Relaxed surfaces of Sm2WN4 (Fddd)

Miller indices refer to the conventional cell with roughly a = 6.7 Å, b = 10.5 Å, c = 12.8 Å. A slab's termination, or an adsorbate's site, needn't be the most stable one. Unless it was free, the lattice is the bulk crystal's, which may come from another functional.

A (111) slab (24 N, 12 Sm and 6 W atoms), relaxed in r2SCAN:
42
Lattice="6.192 0 0 -1.7643 6.9567 0 0 0 30.1398" pbc="T T F"
Sm -0.12 4.05 7.819
N 3.901 4.917 8.443
N 1.676 2.76 8.592
N 4.893 2.339 8.937
N 0.739 5.816 8.877
Sm 4.716 0.006 9.142
W 3.303 3.348 9.233
W 0.206 6.176 10.606
N 0.388 0.221 10.739
Sm 0.627 2.615 10.854
N 2.904 3.42 11.07
N 1.804 6.942 11.206
N -0.244 4.703 11.66
Sm 3.668 5.435 12.169
Sm 3.398 1.708 12.852
N 1.11 2.495 13.382
N 5.269 0.223 13.811
N 4.195 3.684 13.934
Sm 0.278 4.619 14.144
N 2.246 0.044 14.27
W 0.657 1.006 14.412
W 3.737 3.925 15.728
N 2.148 4.886 15.87
Sm 4.115 0.312 15.996
N 0.199 1.247 16.206
N -0.875 4.708 16.329
N 3.284 2.435 16.757
Sm 0.996 3.222 17.288
Sm -1.039 6.452 17.971
N 4.637 0.227 18.48
N 0.825 4.945 18.934
N 1.49 1.51 19.07
Sm 3.767 2.315 19.285
N 4.006 4.709 19.401
W 2.423 5.711 19.534
W 1.091 1.582 20.907
Sm -0.322 4.925 20.998
N -0.5 2.592 21.203
N 1.89 6.071 21.263
N 2.718 2.17 21.548
N 0.492 0.013 21.697
Sm 4.514 0.881 22.321

A (110) slab (32 N, 16 Sm and 8 W atoms), relaxed in r2SCAN:
56
Lattice="6.192 0 0 0 12.7412 0 0 0 27.2981" pbc="T T F"
Sm 1.236 1.557 7.773
Sm 4.332 11.184 7.773
N 5.21 0.515 7.907
N 2.114 12.226 7.907
N 3.01 2.405 9.008
N 6.106 10.336 9.008
W 4.63 1.584 9.329
W 1.534 11.157 9.329
N 0.022 2.619 9.484
N 3.118 10.123 9.484
Sm 6.028 4.709 10.625
Sm 2.932 8.032 10.625
N 4.25 0.709 10.935
N 3.864 5.895 10.937
N 0.768 6.846 10.937
N 1.154 12.032 10.935
Sm 1.957 1.589 11.129
Sm 5.053 11.152 11.129
N 1.716 3.847 11.958
N 4.812 8.894 11.958
W 3.307 4.796 12.292
W 0.211 7.945 12.292
N 4.889 3.8 12.487
N 1.793 8.941 12.487
Sm 4.731 1.556 13.307
Sm 1.635 11.185 13.307
N 2.447 0.718 13.397
N 5.543 12.023 13.397
N 2.846 5.652 13.902
N 5.942 7.089 13.902
Sm 0.562 4.814 13.991
Sm 3.658 7.927 13.991
N 0.404 2.571 14.811
N 3.5 10.17 14.811
W 1.985 1.575 15.006
W 5.081 11.167 15.006
N 3.577 2.523 15.34
N 0.481 10.218 15.34
Sm 3.336 4.781 16.169
Sm 0.24 7.96 16.169
N 1.429 0.476 16.361
N 1.043 5.662 16.363
N 4.139 7.079 16.363
N 4.524 12.265 16.361
Sm 5.457 1.661 16.673
Sm 2.361 11.08 16.673
N 5.271 3.752 17.814
N 2.175 8.989 17.814
W 0.663 4.786 17.97
W 3.759 7.955 17.97
N 2.283 3.965 18.29
N 5.379 8.776 18.29
N 0.083 5.856 19.391
N 3.179 6.885 19.391
Sm 4.057 4.813 19.525
Sm 0.961 7.928 19.525

A (001) slab (16 N, 8 Sm and 4 W atoms), relaxed in r2SCAN:
28
Lattice="6.192 0 0 -2.6634 5.5899 0 0 0 26.9035" pbc="T T F"
N 0.8 1.089 7.852
N 4.061 1.706 7.852
W 2.43 1.397 8.685
Sm -0.321 3.071 8.744
Sm 2.518 5.314 8.744
N 1.962 2.967 9.622
N 0.235 5.418 9.622
N -1.098 2.941 10.928
N 3.295 5.444 10.928
Sm 2.781 3.122 11.843
Sm -0.584 5.263 11.843
W -0.666 1.397 11.88
N 3.938 1.165 12.818
N 0.923 1.63 12.818
N 2.606 3.96 14.085
N -0.409 4.425 14.085
W -1.998 4.192 15.023
Sm 4.112 0.327 15.061
Sm 0.748 2.468 15.061
N 0.234 0.146 15.976
N 4.626 2.649 15.976
N 3.293 0.172 17.281
N 1.567 2.623 17.281
Sm 1.01 0.276 18.16
Sm 3.85 2.519 18.16
W 1.098 4.192 18.219
N -0.532 3.884 19.051
N 2.729 4.501 19.051
